Relaxed structures from a DFT study of SiCl adsorbed on Si/Ti-terminated Ti5Si3(0001)

They can include metastable forms and reference structures, such as a clean host or a free molecule. Learned potentials proposed many of the starting structures, and made any amorphous part.

A slab (ClSi37Ti54, net moment 0.9 μB), relaxed in rev-vdW-DF2 with the first 48 atoms held:
92
Lattice="12.894 0 0 -6.447 11.1665 0 0 0 22.5" pbc="T T F"
Si 6.447 0.807 6
Si 2.525 1.458 6
Si 10.369 1.458 6
Ti 0 1.858 6
Ti 4.838 2.793 6
Ti 8.056 2.793 6
Si 0 4.529 6
Si 3.922 5.18 6
Si 8.972 5.18 6
Ti 6.447 5.58 6
Ti -1.609 6.515 6
Ti 1.609 6.515 6
Si 6.447 8.251 6
Si -2.525 8.902 6
Si 2.525 8.902 6
Ti 0 9.303 6
Ti -4.838 10.237 6
Ti 4.838 10.237 6
Ti 4.298 0 7.276
Ti 8.596 0 7.276
Ti -2.149 3.722 7.276
Ti 2.149 3.722 7.276
Ti -4.298 7.444 7.276
Ti 4.298 7.444 7.276
Ti 1.609 0.929 8.552
Ti 11.285 0.929 8.552
Ti 6.447 1.864 8.552
Si 3.922 2.264 8.552
Si 8.972 2.264 8.552
Si 0 2.915 8.552
Ti 4.838 4.651 8.552
Ti 8.056 4.651 8.552
Ti 0 5.586 8.552
Si -2.525 5.987 8.552
Si 2.525 5.987 8.552
Si 6.447 6.637 8.552
Ti -1.609 8.373 8.552
Ti 1.609 8.373 8.552
Ti 6.447 9.308 8.552
Si -3.922 9.709 8.552
Si 3.922 9.709 8.552
Si 0 10.36 8.552
Ti 4.298 0 9.829
Ti 8.596 0 9.829
Ti -2.149 3.722 9.829
Ti 2.149 3.722 9.829
Ti -4.298 7.444 9.829
Ti 4.298 7.444 9.829
Ti 4.87 2.808 11.043
Ti 8.025 2.808 11.042
Ti 6.447 5.551 11.017
Si 6.447 0.766 11.15
Si 2.566 1.484 11.124
Si 10.327 1.484 11.124
Ti 0 1.824 11.084
Si 0 4.502 11.082
Si 3.893 5.195 11.111
Si 9 5.194 11.11
Ti -1.583 6.53 11.082
Ti 1.582 6.531 11.08
Si 6.447 8.205 11.118
Si -2.547 8.914 11.075
Si 2.546 8.913 11.075
Ti 0 9.257 11.067
Ti -4.863 10.253 11.091
Ti 4.863 10.253 11.092
Ti -2.118 3.747 12.536
Ti 2.117 3.747 12.536
Ti -4.263 7.468 12.534
Ti 4.263 7.47 12.534
Ti -2.16 11.124 12.535
Ti 2.16 11.123 12.535
Ti 1.609 0.928 13.485
Ti 11.285 0.929 13.485
Ti 4.847 4.638 13.517
Ti 8.046 4.638 13.517
Ti 0 5.563 13.475
Si 6.447 6.641 13.548
Ti -1.635 8.384 13.469
Ti 1.636 8.384 13.47
Ti 6.447 9.298 13.481
Ti 6.448 1.832 13.626
Si 3.893 2.258 13.566
Si 9.002 2.257 13.565
Si 0 10.297 13.646
Si 0 2.87 13.699
Si -2.49 6.009 13.686
Si 2.49 6.009 13.683
Si -3.966 9.73 13.716
Si 3.966 9.731 13.718
Si 6.446 3.84 15.294
Cl 6.437 1.723 16.093

A slab (ClSi37Ti54, net moment 2.1 μB), relaxed in rev-vdW-DF2 with the first 48 atoms held:
92
Lattice="12.894 0 0 -6.447 11.1665 0 0 0 22.5" pbc="T T F"
Si 6.447 0.807 6
Si 2.525 1.458 6
Si 10.369 1.458 6
Ti 0 1.858 6
Ti 4.838 2.793 6
Ti 8.056 2.793 6
Si 0 4.529 6
Si 3.922 5.18 6
Si 8.972 5.18 6
Ti 6.447 5.58 6
Ti -1.609 6.515 6
Ti 1.609 6.515 6
Si 6.447 8.251 6
Si -2.525 8.902 6
Si 2.525 8.902 6
Ti 0 9.303 6
Ti -4.838 10.237 6
Ti 4.838 10.237 6
Ti 4.298 0 7.276
Ti 8.596 0 7.276
Ti -2.149 3.722 7.276
Ti 2.149 3.722 7.276
Ti -4.298 7.444 7.276
Ti 4.298 7.444 7.276
Ti 1.609 0.929 8.552
Ti 11.285 0.929 8.552
Ti 6.447 1.864 8.552
Si 3.922 2.264 8.552
Si 8.972 2.264 8.552
Si 0 2.915 8.552
Ti 4.838 4.651 8.552
Ti 8.056 4.651 8.552
Ti 0 5.586 8.552
Si -2.525 5.987 8.552
Si 2.525 5.987 8.552
Si 6.447 6.637 8.552
Ti -1.609 8.373 8.552
Ti 1.609 8.373 8.552
Ti 6.447 9.308 8.552
Si -3.922 9.709 8.552
Si 3.922 9.709 8.552
Si 0 10.36 8.552
Ti 4.298 0 9.829
Ti 8.596 0 9.829
Ti -2.149 3.722 9.829
Ti 2.149 3.722 9.829
Ti -4.298 7.444 9.829
Ti 4.298 7.444 9.829
Ti -1.583 6.53 11.025
Ti 1.582 6.535 11.042
Si 6.447 0.761 11.107
Si 2.555 1.476 11.09
Si 10.335 1.475 11.094
Ti -0.002 1.831 11.086
Ti 4.87 2.813 11.087
Ti 8.026 2.813 11.081
Si 0.001 4.501 11.118
Si 3.883 5.204 11.121
Si 9.011 5.205 11.12
Ti 6.447 5.558 11.086
Si 6.447 8.238 11.063
Si -2.563 8.922 11.09
Si 2.561 8.919 11.123
Ti 0.001 9.249 11.075
Ti -4.867 10.263 11.074
Ti 4.872 10.266 11.069
Ti 4.297 0 12.539
Ti 2.142 3.697 12.539
Ti 10.755 3.701 12.539
Ti 4.353 7.471 12.524
Ti 8.536 7.473 12.526
Ti 2.139 11.151 12.55
Ti 1.619 0.964 13.472
Ti 11.275 0.972 13.472
Ti 6.449 1.839 13.482
Ti 4.852 4.645 13.476
Ti 8.032 4.635 13.467
Ti 0 5.771 13.471
Ti -1.693 8.361 13.502
Ti 6.458 9.29 13.462
Si -2.57 5.975 13.553
Si 2.556 5.969 13.565
Ti 1.747 8.369 13.598
Si 3.96 2.279 13.685
Si 8.94 2.276 13.675
Si 0.002 2.919 13.69
Si 6.448 6.589 13.722
Si -3.97 9.752 13.674
Si 4.004 9.764 13.657
Si -0.019 10.298 13.662
Si -0.157 8.003 15.3
Cl 1.769 8.49 16.162
